Relaxed structures from a DFT study of interstitial Li inside the layer in free-standing monolayer 2H-MoSe2

They can include metastable forms and reference structures, such as a clean host or a free molecule. Learned potentials proposed many of the starting structures, and made any amorphous part.

A slab (LiMo36Se72, charge -2, net moment 1 μB), relaxed in r2SCAN+rVV10:
109
Lattice="19.822 0 0 -9.911 17.1663 0 0 0 19" pbc="T T F"
Se -1.655 4.937 7.73
Se -8.112 16.125 7.728
Se 3.295 1.885 7.85
Se 6.605 1.904 7.842
Se 9.903 1.907 7.843
Se 13.208 1.898 7.848
Se 1.629 4.771 7.849
Se 8.256 4.768 7.845
Se 3.3 7.629 7.842
Se 6.606 7.626 7.845
Se 9.912 7.629 7.846
Se 13.218 7.635 7.843
Se -3.307 7.683 7.84
Se 0.006 7.674 7.844
Se -4.942 10.498 7.836
Se -1.647 10.51 7.835
Se 1.646 10.494 7.836
Se 4.952 10.484 7.842
Se 11.57 10.49 7.843
Se -6.562 13.321 7.841
Se -3.283 13.345 7.835
Se -0.008 13.346 7.836
Se 3.272 13.32 7.843
Se 6.597 13.351 7.848
Se 4.815 16.131 7.752
Se -4.912 16.194 7.843
Se -1.651 16.205 7.836
Se 1.609 16.2 7.842
Se -0.036 1.887 7.924
Se 16.521 1.893 7.911
Se 4.94 4.759 7.852
Se 11.571 4.767 7.85
Se 14.886 4.785 7.852
Se 8.263 10.498 7.85
Se 9.935 13.36 7.852
Se 8.251 16.225 7.912
Li 18.215 0.973 9.499
Mo 4.953 2.842 9.5
Mo 1.658 2.865 9.5
Mo 8.254 2.86 9.5
Mo 11.553 2.852 9.5
Mo 14.846 2.868 9.499
Mo -1.687 3.235 9.5
Mo 3.287 5.729 9.5
Mo 6.602 5.718 9.5
Mo 9.911 5.721 9.5
Mo 13.225 5.735 9.5
Mo -3.26 5.796 9.5
Mo -0.04 5.778 9.5
Mo -4.957 8.611 9.5
Mo -1.65 8.626 9.5
Mo 1.659 8.605 9.5
Mo 4.953 8.579 9.5
Mo 8.258 8.583 9.5
Mo 11.566 8.584 9.5
Mo -6.584 11.428 9.5
Mo -0.001 11.45 9.5
Mo 3.29 11.425 9.5
Mo 6.596 11.44 9.499
Mo 9.928 11.446 9.5
Mo -3.292 11.45 9.5
Mo -8.174 14.307 9.5
Mo -4.916 14.284 9.5
Mo -1.647 14.3 9.5
Mo 1.626 14.289 9.5
Mo 4.899 14.29 9.5
Mo 8.256 14.283 9.499
Mo -9.596 16.951 9.5
Mo 6.311 16.997 9.5
Mo -6.577 17.1 9.5
Mo 3.262 17.123 9.5
Mo -3.281 17.16 9.5
Mo -0.023 17.162 9.5
Se -0.035 1.888 11.075
Se 3.295 1.885 11.15
Se 16.52 1.893 11.089
Se 4.94 4.759 11.148
Se 11.571 4.767 11.149
Se 14.886 4.785 11.147
Se 8.263 10.498 11.149
Se 9.935 13.36 11.147
Se 8.251 16.224 11.088
Se 6.605 1.904 11.157
Se 9.903 1.907 11.157
Se 13.208 1.898 11.151
Se 1.63 4.771 11.151
Se 8.256 4.768 11.154
Se 3.3 7.629 11.157
Se 6.606 7.626 11.154
Se 9.911 7.629 11.154
Se 13.218 7.635 11.156
Se -3.307 7.683 11.159
Se 0.006 7.674 11.156
Se -4.943 10.498 11.164
Se -1.647 10.51 11.165
Se 1.646 10.494 11.164
Se 4.952 10.484 11.157
Se 11.57 10.49 11.156
Se -6.562 13.321 11.159
Se -3.283 13.345 11.165
Se -0.008 13.346 11.164
Se 3.272 13.32 11.157
Se 6.597 13.351 11.151
Se 4.815 16.13 11.248
Se -4.912 16.194 11.156
Se -1.651 16.205 11.164
Se 1.609 16.2 11.157
Se -1.655 4.937 11.27
Se -8.112 16.124 11.272

A slab (LiMo36Se72, charge -2, net moment 3 μB), relaxed in r2SCAN+rVV10:
109
Lattice="19.822 0 0 -9.911 17.1663 0 0 0 19" pbc="T T F"
Se -1.651 4.926 7.745
Se -8.123 16.134 7.739
Se 6.614 1.907 7.842
Se 9.908 1.907 7.845
Se 13.211 1.895 7.847
Se 8.26 4.769 7.847
Se 3.307 7.634 7.842
Se 6.609 7.629 7.847
Se 9.911 7.629 7.846
Se 13.214 7.633 7.845
Se -3.311 7.671 7.844
Se 0.012 7.674 7.844
Se -4.949 10.494 7.839
Se -1.65 10.503 7.839
Se 1.646 10.493 7.837
Se 4.954 10.487 7.843
Se 11.566 10.486 7.844
Se -6.573 13.323 7.843
Se -3.29 13.344 7.84
Se -0.009 13.345 7.838
Se 3.272 13.32 7.844
Se 6.596 13.353 7.847
Se 4.82 16.134 7.751
Se -4.911 16.198 7.844
Se -1.652 16.205 7.838
Se 1.612 16.199 7.844
Se -0.001 1.902 7.9
Se 3.311 1.891 7.853
Se 16.532 1.904 7.91
Se 1.645 4.779 7.851
Se 4.951 4.766 7.85
Se 11.568 4.764 7.85
Se 14.877 4.778 7.85
Se 8.258 10.497 7.85
Se 9.929 13.355 7.853
Se 8.266 16.22 7.906
Mo 6.631 0.001 9.5
Li 18.172 0.956 9.495
Mo 11.563 2.849 9.5
Mo 1.672 2.873 9.5
Mo 4.97 2.853 9.5
Mo 8.258 2.86 9.5
Mo 14.838 2.874 9.5
Mo -1.632 3.206 9.5
Mo 3.3 5.736 9.5
Mo 6.605 5.72 9.5
Mo 9.913 5.722 9.5
Mo 13.22 5.729 9.5
Mo -3.278 5.776 9.5
Mo -0.027 5.773 9.5
Mo -4.959 8.602 9.5
Mo -1.651 8.613 9.5
Mo 1.667 8.605 9.5
Mo 4.954 8.583 9.5
Mo 8.262 8.586 9.5
Mo 11.562 8.583 9.5
Mo -6.595 11.429 9.5
Mo -3.3 11.443 9.5
Mo -0.001 11.448 9.5
Mo 3.288 11.423 9.5
Mo 6.595 11.448 9.5
Mo 9.922 11.439 9.5
Mo -8.192 14.308 9.5
Mo -4.929 14.289 9.5
Mo -1.646 14.302 9.5
Mo 1.626 14.289 9.5
Mo 4.903 14.296 9.5
Mo 8.257 14.278 9.5
Mo -9.606 16.999 9.5
Mo 6.319 16.987 9.5
Mo -6.58 17.106 9.5
Mo 3.269 17.126 9.5
Mo -0.022 17.159 9.5
Se -0.003 1.901 11.099
Se 3.31 1.891 11.147
Se 16.533 1.903 11.088
Se 1.644 4.779 11.149
Se 9.928 13.355 11.147
Se 8.266 16.221 11.093
Se 6.614 1.907 11.159
Se 9.909 1.907 11.156
Se 13.211 1.895 11.153
Se 4.95 4.766 11.15
Se 8.26 4.769 11.154
Se 11.568 4.764 11.15
Se 14.877 4.778 11.15
Se 3.307 7.634 11.159
Se 6.609 7.629 11.154
Se 9.911 7.629 11.155
Se 13.214 7.633 11.156
Se -3.311 7.671 11.157
Se 0.012 7.674 11.156
Se -4.949 10.494 11.161
Se -1.65 10.503 11.162
Se 1.646 10.493 11.164
Se 4.954 10.487 11.157
Se 8.258 10.497 11.15
Se 11.566 10.486 11.157
Se -6.573 13.323 11.158
Se -3.29 13.344 11.161
Se -0.009 13.345 11.163
Se 3.272 13.321 11.156
Se 6.596 13.353 11.153
Se 4.821 16.134 11.248
Se -4.912 16.198 11.157
Se -1.652 16.205 11.163
Se 1.612 16.199 11.156
Se -1.651 4.926 11.254
Se -8.124 16.134 11.261

A slab (LiMo36Se72, charge -2, net moment 1 μB), relaxed in HSE06:
109
Lattice="19.6876 0 0 -9.8438 17.05 0 0 0 19" pbc="T T F"
Se -1.644 4.912 7.741
Se -8.052 16.011 7.741
Se 6.562 1.891 7.849
Se 9.836 1.895 7.849
Se -3.284 7.637 7.845
Se 0.008 7.626 7.85
Se 3.279 7.578 7.849
Se 13.129 7.585 7.85
Se -4.908 10.427 7.843
Se -1.634 10.441 7.841
Se 1.636 10.423 7.843
Se 4.919 10.411 7.85
Se -6.513 13.229 7.846
Se 3.249 13.228 7.849
Se -3.259 13.255 7.842
Se -0.007 13.257 7.843
Se 4.775 16.017 7.761
Se -4.875 16.084 7.85
Se -1.639 16.096 7.843
Se 1.596 16.09 7.849
Se -0.03 1.878 7.934
Se 3.275 1.872 7.858
Se 13.117 1.887 7.855
Se 16.407 1.877 7.921
Se 1.62 4.741 7.857
Se 4.908 4.727 7.859
Se 8.2 4.736 7.852
Se 11.492 4.736 7.857
Se 14.786 4.756 7.86
Se 6.562 7.574 7.852
Se 9.845 7.578 7.852
Se 8.208 10.426 7.858
Se 11.493 10.418 7.85
Se 6.553 13.257 7.856
Se 9.871 13.268 7.861
Se 8.191 16.111 7.922
Li 18.09 0.971 9.5
Mo 1.653 2.849 9.5
Mo 4.923 2.824 9.5
Mo 8.199 2.842 9.5
Mo 11.474 2.833 9.5
Mo 14.74 2.852 9.499
Mo -1.674 3.216 9.5
Mo -0.034 5.748 9.499
Mo 3.267 5.692 9.5
Mo 6.559 5.68 9.5
Mo 9.844 5.683 9.5
Mo 13.135 5.698 9.499
Mo -3.244 5.767 9.499
Mo 1.649 8.548 9.5
Mo 4.921 8.521 9.5
Mo 8.203 8.524 9.5
Mo 11.487 8.526 9.5
Mo -4.924 8.553 9.499
Mo -1.638 8.571 9.499
Mo 3.268 11.347 9.5
Mo -6.539 11.35 9.5
Mo -3.268 11.374 9.5
Mo 0 11.374 9.5
Mo 6.551 11.361 9.5
Mo 9.862 11.366 9.5
Mo -8.113 14.198 9.5
Mo -4.88 14.187 9.5
Mo -1.634 14.204 9.5
Mo 1.616 14.193 9.5
Mo 4.864 14.185 9.5
Mo 8.201 14.179 9.5
Mo -9.533 16.836 9.5
Mo 6.265 16.878 9.5
Mo -6.522 16.986 9.5
Mo -3.256 17.045 9.5
Mo -0.023 17.047 9.5
Mo 3.233 17.01 9.5
Se -0.03 1.878 11.066
Se 3.275 1.873 11.142
Se 9.836 1.895 11.15
Se 13.117 1.887 11.144
Se 16.406 1.877 11.079
Se 1.62 4.741 11.142
Se 4.908 4.727 11.141
Se 8.201 4.736 11.148
Se 11.493 4.736 11.142
Se 14.786 4.756 11.138
Se 0.008 7.626 11.149
Se 6.562 7.574 11.148
Se 9.845 7.578 11.147
Se 13.129 7.585 11.149
Se 8.208 10.425 11.142
Se 11.493 10.418 11.15
Se 6.553 13.257 11.144
Se 9.871 13.268 11.139
Se 8.19 16.111 11.078
Se 6.562 1.891 11.151
Se -3.284 7.637 11.153
Se 3.279 7.578 11.15
Se -4.908 10.427 11.156
Se -1.634 10.441 11.158
Se 1.636 10.423 11.156
Se 4.919 10.411 11.15
Se -6.513 13.229 11.154
Se 3.249 13.228 11.151
Se -3.259 13.255 11.158
Se -0.006 13.257 11.157
Se 4.775 16.017 11.238
Se -4.875 16.084 11.15
Se -1.639 16.096 11.157
Se 1.596 16.09 11.151
Se -1.644 4.912 11.258
Se -8.052 16.011 11.259

A slab (LiMo36Se72, net moment 1 μB), relaxed in r2SCAN+rVV10:
109
Lattice="19.822 0 0 -9.911 17.1663 0 0 0 19" pbc="T T F"
Se 0 1.906 7.115
Se 3.309 1.91 7.084
Se 6.609 1.909 7.076
Se 9.911 1.91 7.069
Se 13.213 1.909 7.076
Se 16.514 1.91 7.084
Se -1.655 4.766 7.083
Se 1.655 4.766 7.083
Se 4.958 4.769 7.076
Se 8.26 4.769 7.068
Se 11.562 4.769 7.068
Se 14.865 4.769 7.076
Se -3.304 7.63 7.069
Se 0 7.627 7.072
Se 3.304 7.63 7.069
Se 6.609 7.629 7.069
Se 9.911 7.629 7.068
Se 13.213 7.629 7.069
Se -4.955 10.49 7.069
Se -1.652 10.49 7.068
Se 1.652 10.49 7.068
Se 4.955 10.49 7.069
Se 8.26 10.489 7.076
Se 11.562 10.489 7.076
Se 9.911 13.346 7.084
Se -6.611 13.35 7.083
Se -3.305 13.353 7.073
Se 0 13.352 7.068
Se 3.305 13.353 7.072
Se 6.611 13.35 7.083
Se -8.261 16.213 7.115
Se -4.956 16.217 7.083
Se -1.651 16.213 7.069
Se 1.651 16.213 7.069
Se 4.956 16.217 7.083
Se 8.261 16.213 7.115
Mo 3.324 0.02 8.749
Mo 6.616 0 8.731
Mo 9.911 0.002 8.725
Mo 13.206 0 8.731
Mo 16.498 0.02 8.749
Mo 1.679 2.869 8.749
Mo 4.96 2.864 8.738
Mo 8.263 2.864 8.727
Mo 11.559 2.864 8.727
Mo 14.862 2.864 8.738
Mo 18.144 2.869 8.749
Mo -3.307 5.73 8.731
Mo 0 5.725 8.735
Mo 3.307 5.73 8.731
Mo 6.612 5.724 8.727
Mo 9.911 5.722 8.725
Mo 13.21 5.724 8.727
Mo -1.652 8.585 8.726
Mo 1.652 8.585 8.725
Mo 4.957 8.582 8.725
Mo 8.26 8.579 8.727
Mo 11.563 8.579 8.727
Mo 14.865 8.582 8.725
Mo -6.603 11.438 8.731
Mo -3.302 11.443 8.726
Mo 0 11.444 8.723
Mo 3.303 11.443 8.726
Mo 6.603 11.437 8.731
Mo 9.911 11.439 8.738
Mo -4.952 14.304 8.735
Mo -1.65 14.305 8.726
Mo 1.651 14.305 8.726
Mo 4.952 14.304 8.735
Mo 8.266 14.278 8.749
Mo 11.556 14.278 8.75
Mo 0 0.001 8.77
Se 3.326 1.92 10.408
Se 6.62 1.909 10.387
Se 9.911 1.909 10.383
Se 13.202 1.909 10.386
Se 16.497 1.92 10.408
Se 0 1.957 10.401
Se -1.662 4.788 10.392
Se 1.662 4.788 10.392
Se 4.963 4.779 10.386
Se 8.262 4.77 10.383
Se 11.56 4.77 10.383
Se 14.859 4.779 10.386
Se -3.305 7.637 10.384
Se 0 7.637 10.384
Se 3.305 7.637 10.384
Se 6.608 7.629 10.383
Se 9.911 7.627 10.383
Se 13.214 7.629 10.383
Se -4.95 10.486 10.384
Se -1.65 10.491 10.381
Se 1.651 10.491 10.381
Se 4.95 10.486 10.384
Se 8.254 10.479 10.386
Se 11.568 10.479 10.386
Se -6.595 13.333 10.392
Se -3.296 13.348 10.384
Se 3.297 13.348 10.384
Se 6.595 13.333 10.392
Se 9.911 13.326 10.408
Se 0 13.35 10.381
Se -8.216 16.188 10.401
Se -4.933 16.212 10.392
Se -1.645 16.211 10.384
Se 1.645 16.211 10.384
Se 4.934 16.212 10.392
Se 8.217 16.188 10.401
Li 0 0.001 11.932

A slab (LiMo36Se72, net moment 1 μB), relaxed in HSE06:
109
Lattice="19.6876 0 0 -9.8438 17.05 0 0 0 19" pbc="T T F"
Se 0.001 1.897 7.132
Se 3.289 1.9 7.099
Se 6.564 1.895 7.092
Se 9.844 1.895 7.083
Se 13.124 1.895 7.091
Se 16.4 1.9 7.099
Se -1.644 4.737 7.098
Se 1.644 4.737 7.098
Se 4.923 4.737 7.091
Se 8.204 4.736 7.083
Se 11.484 4.736 7.083
Se 14.765 4.737 7.091
Se -3.281 7.58 7.084
Se 0 7.578 7.088
Se 3.281 7.58 7.083
Se 6.563 7.577 7.083
Se 9.844 7.577 7.083
Se 13.125 7.577 7.084
Se -4.919 10.418 7.084
Se -1.64 10.42 7.082
Se 1.64 10.42 7.082
Se 4.92 10.418 7.083
Se 8.203 10.417 7.091
Se 11.486 10.417 7.091
Se -6.564 13.258 7.097
Se -3.282 13.262 7.088
Se 0 13.261 7.082
Se 3.282 13.262 7.088
Se 6.564 13.258 7.097
Se 9.844 13.25 7.098
Se -8.204 16.102 7.134
Se -4.921 16.106 7.098
Se -1.639 16.102 7.084
Se 1.639 16.102 7.084
Se 4.922 16.106 7.098
Se 8.205 16.102 7.134
Mo 9.844 0 8.734
Mo 4.928 2.845 8.747
Mo 8.208 2.844 8.735
Mo 11.481 2.844 8.735
Mo 14.76 2.845 8.747
Mo -3.283 5.695 8.74
Mo 0 5.689 8.744
Mo 3.284 5.695 8.74
Mo 6.567 5.685 8.735
Mo 9.844 5.683 8.733
Mo 13.121 5.685 8.735
Mo -4.921 8.525 8.734
Mo -1.641 8.528 8.734
Mo 1.641 8.528 8.734
Mo 4.922 8.525 8.733
Mo 8.204 8.52 8.735
Mo 11.485 8.52 8.735
Mo -6.554 11.359 8.74
Mo -3.279 11.365 8.735
Mo 0 11.367 8.732
Mo 3.279 11.365 8.734
Mo 6.554 11.359 8.739
Mo 9.844 11.358 8.747
Mo -4.917 14.205 8.745
Mo -1.637 14.207 8.734
Mo 1.638 14.207 8.734
Mo 4.918 14.205 8.744
Mo -3.271 17.047 8.74
Mo 3.271 17.047 8.74
Mo -0.001 0.006 8.781
Mo 3.313 0.026 8.759
Mo 16.375 0.026 8.759
Mo 1.679 2.859 8.759
Mo 18.01 2.858 8.759
Mo 8.209 14.164 8.758
Mo 11.478 14.164 8.759
Se 0 1.95 10.405
Se 3.307 1.91 10.411
Se 6.576 1.895 10.388
Se 9.844 1.895 10.384
Se 13.112 1.895 10.388
Se 16.381 1.91 10.411
Se 4.93 4.748 10.388
Se 8.206 4.738 10.384
Se 11.482 4.738 10.384
Se 14.759 4.748 10.388
Se -1.651 4.76 10.396
Se 1.652 4.76 10.396
Se -3.282 7.587 10.387
Se 0 7.588 10.387
Se 3.283 7.587 10.387
Se 6.563 7.577 10.384
Se 9.844 7.574 10.384
Se 13.125 7.577 10.384
Se -4.914 10.414 10.387
Se -1.638 10.421 10.384
Se 1.639 10.421 10.384
Se 4.915 10.414 10.386
Se 8.197 10.406 10.388
Se 11.491 10.406 10.388
Se -6.548 13.24 10.396
Se 6.548 13.24 10.396
Se 9.844 13.229 10.411
Se -3.272 13.256 10.387
Se 0 13.259 10.384
Se 3.273 13.256 10.387
Se -8.158 16.076 10.403
Se -4.898 16.101 10.395
Se -1.632 16.1 10.386
Se 1.633 16.1 10.386
Se 4.898 16.101 10.395
Se 8.159 16.075 10.403
Li 0.001 0 11.918

A slab (LiMo36Se72, charge +1, net moment 4 μB), relaxed in HSE06:
109
Lattice="19.6876 0 0 -9.8438 17.05 0 0 0 19" pbc="T T F"
Se 6.569 1.897 7.847
Se 9.838 1.896 7.847
Se 8.204 4.737 7.848
Se -1.64 4.901 7.751
Se -3.295 7.623 7.848
Se 0.015 7.623 7.848
Se 3.287 7.582 7.846
Se 6.564 7.577 7.848
Se 9.844 7.577 7.848
Se 13.12 7.582 7.847
Se -4.914 10.424 7.841
Se -1.641 10.43 7.843
Se 1.633 10.424 7.841
Se 4.921 10.413 7.846
Se 11.486 10.413 7.847
Se -6.531 13.227 7.849
Se 3.249 13.226 7.848
Se -3.272 13.256 7.844
Se -0.009 13.256 7.843
Se -8.061 16.021 7.753
Se 4.78 16.02 7.752
Se -4.876 16.093 7.849
Se -1.641 16.094 7.841
Se 1.594 16.092 7.848
Se 0.001 1.895 7.917
Se 3.297 1.885 7.852
Se 13.11 1.885 7.851
Se 16.409 1.893 7.918
Se 4.926 4.738 7.853
Se 11.481 4.738 7.853
Se 1.641 4.753 7.851
Se 14.766 4.753 7.851
Se 8.204 10.415 7.853
Se 6.548 13.252 7.851
Se 9.859 13.252 7.852
Se 8.203 16.102 7.917
Mo 6.589 0.001 9.501
Mo 9.818 0 9.501
Li 18.044 0.948 9.502
Mo 4.931 2.836 9.501
Mo 8.204 2.843 9.501
Mo 11.477 2.836 9.501
Mo 1.687 2.868 9.501
Mo 14.721 2.867 9.5
Mo -1.639 3.2 9.5
Mo -3.271 5.736 9.5
Mo -0.008 5.737 9.5
Mo 3.281 5.694 9.501
Mo 6.568 5.686 9.501
Mo 9.839 5.686 9.501
Mo 13.126 5.693 9.5
Mo -4.935 8.548 9.501
Mo -1.64 8.55 9.5
Mo 1.655 8.547 9.5
Mo 4.923 8.524 9.5
Mo 8.204 8.519 9.501
Mo 11.484 8.524 9.501
Mo -6.55 11.344 9.501
Mo 3.269 11.343 9.5
Mo -3.276 11.369 9.501
Mo -0.004 11.369 9.501
Mo 6.554 11.362 9.501
Mo 9.853 11.362 9.501
Mo -8.153 14.19 9.501
Mo -4.9 14.196 9.501
Mo -1.641 14.203 9.501
Mo 1.619 14.196 9.501
Mo 4.871 14.189 9.5
Mo 8.203 14.155 9.501
Mo -9.536 16.873 9.501
Mo 6.253 16.87 9.501
Mo -6.521 17.016 9.501
Mo 3.24 17.015 9.5
Se -0.001 1.895 11.085
Se 13.111 1.885 11.15
Se 16.409 1.894 11.083
Se 4.926 4.738 11.148
Se 11.482 4.738 11.148
Se 14.767 4.753 11.149
Se 8.203 10.415 11.148
Se 8.203 16.103 11.085
Se 3.297 1.885 11.151
Se 6.569 1.897 11.155
Se 9.838 1.896 11.155
Se 8.204 4.737 11.154
Se 1.641 4.754 11.15
Se -1.64 4.901 11.248
Se -3.295 7.623 11.153
Se 0.015 7.623 11.153
Se 3.287 7.582 11.155
Se 6.564 7.577 11.154
Se 9.844 7.577 11.154
Se 13.121 7.582 11.155
Se -4.914 10.424 11.161
Se -1.64 10.43 11.158
Se 1.634 10.424 11.16
Se 4.921 10.413 11.155
Se 11.486 10.413 11.155
Se -6.531 13.227 11.153
Se 3.249 13.225 11.153
Se -3.272 13.256 11.158
Se -0.009 13.256 11.158
Se 6.547 13.252 11.15
Se 9.859 13.253 11.15
Se -8.062 16.021 11.249
Se 4.779 16.019 11.248
Se -4.876 16.093 11.153
Se -1.64 16.094 11.161
Se 1.595 16.092 11.153

A slab (LiMo36Se72, net moment 1 μB), relaxed in HSE06:
109
Lattice="19.6876 0 0 -9.8438 17.05 0 0 0 19" pbc="T T F"
Li 0.001 0 7.079
Se 0 1.949 8.597
Se 3.308 1.91 8.59
Se 6.577 1.895 8.615
Se 9.845 1.895 8.619
Se 13.112 1.895 8.615
Se 16.38 1.911 8.59
Se 4.93 4.748 8.615
Se 8.207 4.738 8.619
Se 11.482 4.738 8.619
Se 14.759 4.748 8.615
Se -1.651 4.76 8.607
Se 1.652 4.76 8.606
Se -3.282 7.587 8.617
Se 0.001 7.589 8.616
Se 3.283 7.588 8.616
Se 6.563 7.578 8.619
Se 9.844 7.574 8.619
Se 13.126 7.578 8.619
Se -4.914 10.414 8.616
Se -1.638 10.421 8.62
Se 1.639 10.421 8.62
Se 4.915 10.414 8.617
Se 8.197 10.407 8.615
Se 11.492 10.407 8.615
Se -6.547 13.24 8.606
Se 6.548 13.24 8.606
Se 9.844 13.229 8.59
Se -3.272 13.256 8.616
Se 0.001 13.259 8.62
Se 3.273 13.256 8.617
Se -8.157 16.076 8.598
Se -4.896 16.1 8.607
Se -1.631 16.099 8.617
Se 1.633 16.099 8.617
Se 4.897 16.1 8.607
Se 8.158 16.076 8.598
Mo 0.001 0.004 10.22
Mo 3.314 0.026 10.242
Mo 16.374 0.026 10.243
Mo 1.68 2.859 10.242
Mo 18.009 2.859 10.243
Mo 8.21 14.165 10.243
Mo 11.479 14.165 10.242
Mo 9.844 0 10.27
Mo 4.929 2.846 10.255
Mo 8.208 2.844 10.268
Mo 11.481 2.844 10.268
Mo 14.76 2.846 10.256
Mo -3.283 5.695 10.263
Mo 0.001 5.69 10.258
Mo 3.285 5.695 10.263
Mo 6.567 5.686 10.268
Mo 9.844 5.683 10.27
Mo 13.122 5.686 10.268
Mo -4.921 8.525 10.27
Mo -1.64 8.528 10.269
Mo 1.642 8.528 10.269
Mo 4.922 8.525 10.27
Mo 8.204 8.52 10.268
Mo 11.485 8.52 10.268
Mo -6.553 11.359 10.263
Mo -3.278 11.365 10.269
Mo 0.001 11.367 10.272
Mo 3.279 11.365 10.269
Mo 6.554 11.359 10.263
Mo 9.844 11.359 10.255
Mo -4.916 14.205 10.258
Mo -1.637 14.207 10.269
Mo 1.638 14.207 10.269
Mo 4.918 14.205 10.258
Mo -3.27 17.047 10.263
Mo 3.271 17.047 10.263
Se 0.001 1.897 11.869
Se 3.289 1.899 11.902
Se 6.565 1.895 11.911
Se 9.844 1.896 11.92
Se 13.124 1.895 11.911
Se 16.4 1.899 11.903
Se -1.643 4.736 11.905
Se 1.645 4.736 11.904
Se 4.924 4.737 11.911
Se 8.204 4.736 11.92
Se 11.485 4.736 11.92
Se 14.765 4.738 11.911
Se -3.281 7.58 11.92
Se 0.001 7.577 11.915
Se 3.282 7.58 11.919
Se 6.564 7.577 11.92
Se 9.844 7.577 11.92
Se 13.125 7.577 11.92
Se -4.919 10.419 11.919
Se -1.64 10.42 11.921
Se 1.641 10.42 11.921
Se 4.921 10.419 11.919
Se 8.203 10.418 11.911
Se 11.486 10.418 11.911
Se -6.564 13.259 11.904
Se -3.282 13.262 11.915
Se 0.001 13.261 11.921
Se 3.283 13.262 11.916
Se 6.565 13.258 11.905
Se 9.844 13.251 11.902
Se -8.203 16.102 11.867
Se -4.921 16.106 11.904
Se -1.639 16.102 11.919
Se 1.64 16.102 11.92
Se 4.922 16.106 11.904
Se 8.204 16.102 11.868

A slab (LiMo36Se72, net moment 3 μB), relaxed in rev-vdW-DF2:
109
Lattice="19.8217 0 0 -9.9108 17.1661 0 0 0 19" pbc="T T F"
Se -1.655 4.93 7.723
Se -8.125 16.134 7.721
Se 4.815 16.134 7.724
Se 3.312 1.901 7.829
Se 6.612 1.91 7.823
Se 9.902 1.91 7.824
Se 13.201 1.9 7.831
Se 1.648 4.784 7.83
Se 4.953 4.77 7.831
Se 8.257 4.772 7.826
Se 11.561 4.769 7.833
Se 14.866 4.784 7.832
Se 3.306 7.636 7.824
Se 6.607 7.63 7.826
Se 9.906 7.629 7.826
Se 13.207 7.636 7.824
Se -3.318 7.671 7.828
Se 0.01 7.672 7.827
Se -4.952 10.495 7.82
Se -1.654 10.503 7.82
Se 1.644 10.495 7.82
Se 4.951 10.485 7.824
Se 8.256 10.492 7.832
Se 11.562 10.485 7.824
Se -6.581 13.322 7.826
Se -3.296 13.347 7.82
Se -0.012 13.347 7.821
Se 3.272 13.322 7.828
Se 6.591 13.347 7.831
Se 9.921 13.347 7.83
Se -4.917 16.204 7.826
Se -1.654 16.208 7.82
Se 1.609 16.204 7.828
Se -0.012 1.904 7.898
Se 16.525 1.903 7.901
Se 8.255 16.223 7.898
Mo 6.626 0.002 9.498
Mo 9.886 0.002 9.5
Li 18.166 0.956 9.502
Mo 1.685 2.883 9.5
Mo 4.962 2.854 9.499
Mo 8.256 2.866 9.499
Mo 11.551 2.853 9.501
Mo 14.829 2.883 9.503
Mo -1.653 3.229 9.502
Mo 3.299 5.736 9.499
Mo 6.607 5.725 9.499
Mo 9.907 5.724 9.5
Mo 13.215 5.736 9.501
Mo -3.291 5.769 9.501
Mo -0.017 5.77 9.5
Mo -1.654 8.611 9.5
Mo 1.661 8.603 9.499
Mo 4.956 8.583 9.5
Mo 8.257 8.582 9.5
Mo 11.557 8.583 9.5
Mo 14.852 8.603 9.5
Mo -3.303 11.448 9.499
Mo -0.006 11.448 9.499
Mo 3.291 11.426 9.5
Mo 6.593 11.442 9.5
Mo 9.92 11.442 9.499
Mo 13.222 11.426 9.499
Mo -8.215 14.297 9.498
Mo -4.935 14.293 9.498
Mo -1.655 14.303 9.499
Mo 1.626 14.293 9.5
Mo 4.906 14.296 9.501
Mo 8.256 14.265 9.501
Mo -9.598 16.985 9.499
Mo 6.288 16.983 9.502
Mo -6.579 17.132 9.498
Mo 3.27 17.132 9.501
Se -0.011 1.903 11.103
Se 16.527 1.902 11.102
Se 8.257 16.224 11.103
Se 3.313 1.9 11.169
Se 6.611 1.91 11.174
Se 9.901 1.91 11.176
Se 13.2 1.9 11.171
Se 1.648 4.784 11.17
Se 4.953 4.77 11.167
Se 8.256 4.772 11.173
Se 11.56 4.77 11.168
Se 14.866 4.785 11.171
Se 3.306 7.636 11.175
Se 6.607 7.629 11.173
Se 9.906 7.63 11.173
Se 13.207 7.637 11.176
Se -3.318 7.672 11.172
Se 0.01 7.672 11.172
Se -4.953 10.496 11.178
Se -1.655 10.504 11.178
Se 1.643 10.495 11.179
Se 4.95 10.485 11.176
Se 8.257 10.492 11.168
Se 11.563 10.485 11.175
Se -6.58 13.322 11.171
Se -3.296 13.347 11.177
Se -0.013 13.347 11.178
Se 3.271 13.322 11.173
Se 6.591 13.346 11.17
Se 9.922 13.347 11.169
Se -4.917 16.204 11.17
Se -1.655 16.207 11.178
Se 1.607 16.204 11.172
Se -1.654 4.931 11.279
Se -8.124 16.134 11.276
Se 4.814 16.133 11.278
